Relaxed structures: V6RhSi

In V6RhSi, one Si atom in 4 was replaced by Ga, As or Sn. All runs used one cell of 32 atoms, in which the atoms and the lattice relaxed.

V6RhSi (Pm-3), relaxed in PBEsol:
{"group": "Pm-3", "cell": {"a": 4.685}, "sites": [["Rh", "1a", 0, 0, 0], ["Si", "1b", 0.5, 0.5, 0.5], ["V", "6g", 0, 0.2522, 0.5]]}

V6RhSi (Pm-3), relaxed in r2SCAN+SOC:
{"group": "Pm-3", "cell": {"a": 4.713}, "sites": [["Rh", "1a", 0, 0, 0], ["Si", "1b", 0.5, 0.5, 0.5], ["V", "6g", 0, 0.2518, 0.5]]}

V6RhSi (Pm-3), relaxed in HSE06:
{"group": "Pm-3", "cell": {"a": 4.69}, "sites": [["Rh", "1a", 0, 0, 0], ["Si", "1b", 0.5, 0.5, 0.5], ["V", "6g", 0, 0.2498, 0.5]]}

V6RhSi (Pm-3), relaxed in HISS:
{"group": "Pm-3", "cell": {"a": 4.673}, "sites": [["Rh", "1a", 0, 0, 0], ["Si", "1b", 0.5, 0.5, 0.5], ["V", "6g", 0, 0.2489, 0.5]]}

Ga substituting for Si in V6RhSi (Pm-3), 1 in 4, relaxed in r2SCAN:
{"group": "Im-3", "cell": {"a": 9.443}, "sites": [["Ga", "2a", 0, 0, 0], ["Rh", "8c", 0.25, 0.25, 0.25], ["Si", "6b", 0, 0, 0.5], ["V", "24g", 0, 0.2494, 0.3751], ["V", "24g", 0, 0.2547, 0.1244]]}

Ga substituting for Si in V6RhSi (Pm-3), 1 in 4, relaxed in PBEsol:
{"group": "Im-3", "cell": {"a": 9.386}, "sites": [["Ga", "2a", 0, 0, 0], ["Rh", "8c", 0.25, 0.25, 0.25], ["Si", "6b", 0, 0, 0.5], ["V", "24g", 0, 0.2494, 0.3754], ["V", "24g", 0, 0.2546, 0.1242]]}

Ga substituting for Si in V6RhSi (Pm-3), 1 in 4, relaxed in r2SCAN+SOC:
{"group": "Im-3", "cell": {"a": 9.443}, "sites": [["Ga", "2a", 0, 0, 0], ["Rh", "8c", 0.25, 0.25, 0.25], ["Si", "6b", 0, 0, 0.5], ["V", "24g", 0, 0.2494, 0.3751], ["V", "24g", 0, 0.2547, 0.1244]]}

Ga substituting for Si in V6RhSi (Pm-3), 1 in 4, relaxed in HSE06:
{"group": "Im-3", "cell": {"a": 9.396}, "sites": [["Ga", "2a", 0, 0, 0], ["Rh", "8c", 0.25, 0.25, 0.25], ["Si", "6b", 0, 0, 0.5], ["V", "24g", 0, 0.2495, 0.3743], ["V", "24g", 0, 0.2549, 0.1251]]}

Ga substituting for Si in V6RhSi (Pm-3), 1 in 4, relaxed in HISS:
{"group": "Im-3", "cell": {"a": 9.362}, "sites": [["Ga", "2a", 0, 0, 0], ["Rh", "8c", 0.25, 0.25, 0.25], ["Si", "6b", 0, 0, 0.5], ["V", "24g", 0, 0.2497, 0.3739], ["V", "24g", 0, 0.2546, 0.1257]]}

As substituting for Si in V6RhSi (Pm-3), 1 in 4, relaxed in r2SCAN:
{"group": "Im-3", "cell": {"a": 9.438}, "sites": [["As", "2a", 0, 0, 0], ["Rh", "8c", 0.25, 0.25, 0.25], ["Si", "6b", 0, 0, 0.5], ["V", "24g", 0, 0.2504, 0.3759], ["V", "24g", 0, 0.2531, 0.1246]]}

As substituting for Si in V6RhSi (Pm-3), 1 in 4, relaxed in PBEsol:
{"group": "Im-3", "cell": {"a": 9.381}, "sites": [["As", "2a", 0, 0, 0], ["Rh", "8c", 0.25, 0.25, 0.25], ["Si", "6b", 0, 0, 0.5], ["V", "24g", 0, 0.2504, 0.3762], ["V", "24g", 0, 0.2525, 0.1244]]}

As substituting for Si in V6RhSi (Pm-3), 1 in 4, relaxed in r2SCAN+SOC:
{"group": "Im-3", "cell": {"a": 9.438}, "sites": [["As", "2a", 0, 0, 0], ["Rh", "8c", 0.25, 0.25, 0.25], ["Si", "6b", 0, 0, 0.5], ["V", "24g", 0, 0.2504, 0.3759], ["V", "24g", 0, 0.2531, 0.1246]]}

As substituting for Si in V6RhSi (Pm-3), 1 in 4, relaxed in HSE06:
{"group": "Im-3", "cell": {"a": 9.391}, "sites": [["As", "2a", 0, 0, 0], ["Rh", "8c", 0.25, 0.25, 0.25], ["Si", "6b", 0, 0, 0.5], ["V", "24g", 0, 0.2504, 0.3748], ["V", "24g", 0, 0.2527, 0.1255]]}

As substituting for Si in V6RhSi (Pm-3), 1 in 4, relaxed in HISS:
{"group": "Im-3", "cell": {"a": 9.358}, "sites": [["As", "2a", 0, 0, 0], ["Rh", "8c", 0.25, 0.25, 0.25], ["Si", "6b", 0, 0, 0.5], ["V", "24g", 0, 0.2503, 0.3743], ["V", "24g", 0, 0.2525, 0.1262]]}

Sn substituting for Si in V6RhSi (Pm-3), 1 in 4, relaxed in r2SCAN:
{"group": "Im-3", "cell": {"a": 9.49}, "sites": [["Rh", "8c", 0.25, 0.25, 0.25], ["Si", "6b", 0, 0, 0.5], ["Sn", "2a", 0, 0, 0], ["V", "24g", 0, 0.249, 0.3756], ["V", "24g", 0, 0.2607, 0.1263]]}

Sn substituting for Si in V6RhSi (Pm-3), 1 in 4, relaxed in PBEsol:
{"group": "Im-3", "cell": {"a": 9.432}, "sites": [["Rh", "8c", 0.25, 0.25, 0.25], ["Si", "6b", 0, 0, 0.5], ["Sn", "2a", 0, 0, 0], ["V", "24g", 0, 0.2489, 0.3758], ["V", "24g", 0, 0.2606, 0.1263]]}

Sn substituting for Si in V6RhSi (Pm-3), 1 in 4, relaxed in r2SCAN+SOC:
{"group": "Im-3", "cell": {"a": 9.49}, "sites": [["Rh", "8c", 0.25, 0.25, 0.25], ["Si", "6b", 0, 0, 0.5], ["Sn", "2a", 0, 0, 0], ["V", "24g", 0, 0.249, 0.3755], ["V", "24g", 0, 0.2607, 0.1263]]}

Sn substituting for Si in V6RhSi (Pm-3), 1 in 4, relaxed in HSE06:
{"group": "Im-3", "cell": {"a": 9.441}, "sites": [["Rh", "8c", 0.25, 0.25, 0.25], ["Si", "6b", 0, 0, 0.5], ["Sn", "2a", 0, 0, 0], ["V", "24g", 0, 0.2493, 0.3746], ["V", "24g", 0, 0.2604, 0.1269]]}

Sn substituting for Si in V6RhSi (Pm-3), 1 in 4, relaxed in HISS:
{"group": "Im-3", "cell": {"a": 9.408}, "sites": [["Rh", "8c", 0.25, 0.25, 0.25], ["Si", "6b", 0, 0, 0.5], ["Sn", "2a", 0, 0, 0], ["V", "24g", 0, 0.2495, 0.3743], ["V", "24g", 0, 0.2599, 0.1277]]}
